Relaxed crystal structures

MnFeO4 (Cmmm), relaxed in r2SCAN:
{"group": "Cmmm", "cell": {"a": 6.144, "b": 6.124, "c": 2.858}, "sites": [["Fe", "2a", 0, 0, 0], ["Mn", "2c", 0.5, 0, 0.5], ["O", "4h", 0.1929, 0, 0.5], ["O", "4i", 0, 0.3019, 0]]}

NiCrO4 (Cmmm), relaxed in r2SCAN:
{"group": "Cmmm", "cell": {"a": 6.086, "b": 6.108, "c": 2.905}, "sites": [["Ni", "2a", 0, 0, 0], ["Cr", "2c", 0.5, 0, 0.5], ["O", "4h", 0.1987, 0, 0.5], ["O", "4i", 0, 0.3031, 0]]}

CoMnO4 (Cmmm), relaxed in r2SCAN:
{"group": "Cmmm", "cell": {"a": 6.115, "b": 6.126, "c": 2.839}, "sites": [["Co", "2a", 0, 0, 0], ["Mn", "2c", 0.5, 0, 0.5], ["O", "4h", 0.1921, 0, 0.5], ["O", "4i", 0, 0.3033, 0]]}

CoFeO4 (Cmmm), relaxed in r2SCAN:
{"group": "Cmmm", "cell": {"a": 6.061, "b": 6.077, "c": 2.823}, "sites": [["Co", "2a", 0, 0, 0], ["Fe", "2c", 0.5, 0, 0.5], ["O", "4h", 0.1954, 0, 0.5], ["O", "4i", 0, 0.3052, 0]]}

MgZn(O2)2 (P2/m), relaxed in r2SCAN:
{"group": "P2/m", "cell": {"a": 3.835, "b": 3.131, "c": 4.845, "beta": 89.86}, "sites": [["Mg", "1a", 0, 0, 0], ["Zn", "1h", 0.5, 0.5, 0.5], ["O", "2m", 0.154, 0, 0.4079], ["O", "2n", 0.3425, 0.5, 0.9118]]}

HfTiO4 (P-4m2), relaxed in r2SCAN:
{"group": "P-4m2", "cell": {"a": 3.479, "c": 5.191}, "sites": [["Ti", "1a", 0, 0, 0], ["Hf", "1c", 0.5, 0.5, 0.5], ["O", "2g", 0, 0.5, 0.1693], ["O", "2g", 0, 0.5, 0.6906]]}
